Relaxed structures: Nb3W2Mo3

Biaxial strain was applied to Nb3W2Mo3 in the (001) plane. Positive strain is tensile. Indices refer to the conventional cell of the ordered crystal (Immm). The atoms and the rest of the lattice relaxed, so that the only stress is the imposed one.

Nb3W2Mo3 (Immm), relaxed in PBEsol:
{"group": "Immm", "cell": {"a": 3.18, "b": 4.486, "c": 18.103}, "sites": [["Mo", "2c", 0, 0, 0.5], ["Mo", "4j", 0, 0.5, 0.3722], ["Nb", "2a", 0, 0, 0], ["Nb", "4j", 0, 0.5, 0.1247], ["W", "4i", 0, 0, 0.2478]]}

Nb3W2Mo3 (Immm), relaxed in HSE06:
{"group": "Immm", "cell": {"a": 3.19, "b": 4.491, "c": 18.188}, "sites": [["Mo", "2c", 0, 0, 0.5], ["Mo", "4j", 0, 0.5, 0.3717], ["Nb", "2a", 0, 0, 0], ["Nb", "4j", 0, 0.5, 0.1243], ["W", "4i", 0, 0, 0.2472]]}

Nb3W2Mo3 (Immm), -2% biaxial strain in the (001) plane, relaxed in r2SCAN:
{"group": "Immm", "cell": {"a": 3.138, "b": 4.425, "c": 18.574}, "sites": [["Mo", "2c", 0, 0, 0.5], ["Mo", "4j", 0, 0.5, 0.3717], ["Nb", "2a", 0, 0, 0], ["Nb", "4j", 0, 0.5, 0.1248], ["W", "4i", 0, 0, 0.2477]]}

Nb3W2Mo3 (Immm), -2% biaxial strain in the (001) plane, relaxed in PBEsol:
{"group": "Immm", "cell": {"a": 3.117, "b": 4.397, "c": 18.43}, "sites": [["Mo", "2c", 0, 0, 0.5], ["Mo", "4j", 0, 0.5, 0.3721], ["Nb", "2a", 0, 0, 0], ["Nb", "4j", 0, 0.5, 0.1246], ["W", "4i", 0, 0, 0.2478]]}

Nb3W2Mo3 (Immm), -2% biaxial strain in the (001) plane, relaxed in HSE06:
{"group": "Immm", "cell": {"a": 3.126, "b": 4.401, "c": 18.522}, "sites": [["Mo", "2c", 0, 0, 0.5], ["Mo", "4j", 0, 0.5, 0.3716], ["Nb", "2a", 0, 0, 0], ["Nb", "4j", 0, 0.5, 0.1244], ["W", "4i", 0, 0, 0.2473]]}

Nb3W2Mo3 (Immm), -1% biaxial strain in the (001) plane, relaxed in r2SCAN:
{"group": "Immm", "cell": {"a": 3.17, "b": 4.47, "c": 18.401}, "sites": [["Mo", "2c", 0, 0, 0.5], ["Mo", "4j", 0, 0.5, 0.3718], ["Nb", "2a", 0, 0, 0], ["Nb", "4j", 0, 0.5, 0.1247], ["W", "4i", 0, 0, 0.2476]]}

Nb3W2Mo3 (Immm), -1% biaxial strain in the (001) plane, relaxed in PBEsol:
{"group": "Immm", "cell": {"a": 3.149, "b": 4.441, "c": 18.266}, "sites": [["Mo", "2c", 0, 0, 0.5], ["Mo", "4j", 0, 0.5, 0.3722], ["Nb", "2a", 0, 0, 0], ["Nb", "4j", 0, 0.5, 0.1246], ["W", "4i", 0, 0, 0.2478]]}

Nb3W2Mo3 (Immm), -1% biaxial strain in the (001) plane, relaxed in HSE06:
{"group": "Immm", "cell": {"a": 3.158, "b": 4.446, "c": 18.353}, "sites": [["Mo", "2c", 0, 0, 0.5], ["Mo", "4j", 0, 0.5, 0.3716], ["Nb", "2a", 0, 0, 0], ["Nb", "4j", 0, 0.5, 0.1244], ["W", "4i", 0, 0, 0.2473]]}

Nb3W2Mo3 (Immm), +1% biaxial strain in the (001) plane, relaxed in r2SCAN:
{"group": "Immm", "cell": {"a": 3.234, "b": 4.561, "c": 18.072}, "sites": [["Mo", "2c", 0, 0, 0.5], ["Mo", "4j", 0, 0.5, 0.3718], ["Nb", "2a", 0, 0, 0], ["Nb", "4j", 0, 0.5, 0.1247], ["W", "4i", 0, 0, 0.2476]]}

Nb3W2Mo3 (Immm), +1% biaxial strain in the (001) plane, relaxed in PBEsol:
{"group": "Immm", "cell": {"a": 3.212, "b": 4.531, "c": 17.936}, "sites": [["Mo", "2c", 0, 0, 0.5], ["Mo", "4j", 0, 0.5, 0.3722], ["Nb", "2a", 0, 0, 0], ["Nb", "4j", 0, 0.5, 0.1247], ["W", "4i", 0, 0, 0.2478]]}

Nb3W2Mo3 (Immm), +1% biaxial strain in the (001) plane, relaxed in HSE06:
{"group": "Immm", "cell": {"a": 3.222, "b": 4.536, "c": 18.016}, "sites": [["Mo", "2c", 0, 0, 0.5], ["Mo", "4j", 0, 0.5, 0.3718], ["Nb", "2a", 0, 0, 0], ["Nb", "4j", 0, 0.5, 0.1243], ["W", "4i", 0, 0, 0.2472]]}

Nb3W2Mo3 (Immm), +2% biaxial strain in the (001) plane, relaxed in r2SCAN:
{"group": "Immm", "cell": {"a": 3.266, "b": 4.606, "c": 17.902}, "sites": [["Mo", "2c", 0, 0, 0.5], ["Mo", "4j", 0, 0.5, 0.3718], ["Nb", "2a", 0, 0, 0], ["Nb", "4j", 0, 0.5, 0.1247], ["W", "4i", 0, 0, 0.2476]]}

Nb3W2Mo3 (Immm), +2% biaxial strain in the (001) plane, relaxed in PBEsol:
{"group": "Immm", "cell": {"a": 3.244, "b": 4.576, "c": 17.765}, "sites": [["Mo", "2c", 0, 0, 0.5], ["Mo", "4j", 0, 0.5, 0.3723], ["Nb", "2a", 0, 0, 0], ["Nb", "4j", 0, 0.5, 0.1247], ["W", "4i", 0, 0, 0.2478]]}

Nb3W2Mo3 (Immm), +2% biaxial strain in the (001) plane, relaxed in HSE06:
{"group": "Immm", "cell": {"a": 3.254, "b": 4.581, "c": 17.854}, "sites": [["Mo", "2c", 0, 0, 0.5], ["Mo", "4j", 0, 0.5, 0.3718], ["Nb", "2a", 0, 0, 0], ["Nb", "4j", 0, 0.5, 0.1242], ["W", "4i", 0, 0, 0.2472]]}

Nb3W2Mo3 (Immm), +2% biaxial strain in the (001) plane, other dimensions held, relaxed in r2SCAN:
{"group": "Immm", "cell": {"a": 3.266, "b": 4.606, "c": 18.238}, "sites": [["Mo", "2c", 0, 0, 0.5], ["Mo", "4j", 0, 0.5, 0.3714], ["Nb", "2a", 0, 0, 0], ["Nb", "4j", 0, 0.5, 0.1249], ["W", "4i", 0, 0, 0.2474]]}

Nb3W2Mo3 (Immm), +2% biaxial strain in the (001) plane, other dimensions held, relaxed in PBEsol:
{"group": "Immm", "cell": {"a": 3.244, "b": 4.576, "c": 18.103}, "sites": [["Mo", "2c", 0, 0, 0.5], ["Mo", "4j", 0, 0.5, 0.3719], ["Nb", "2a", 0, 0, 0], ["Nb", "4j", 0, 0.5, 0.1248], ["W", "4i", 0, 0, 0.2477]]}

Nb3W2Mo3 (Immm), +2% biaxial strain in the (001) plane, other dimensions held, relaxed in HSE06:
{"group": "Immm", "cell": {"a": 3.254, "b": 4.581, "c": 18.188}, "sites": [["Mo", "2c", 0, 0, 0.5], ["Mo", "4j", 0, 0.5, 0.3714], ["Nb", "2a", 0, 0, 0], ["Nb", "4j", 0, 0.5, 0.1244], ["W", "4i", 0, 0, 0.2471]]}
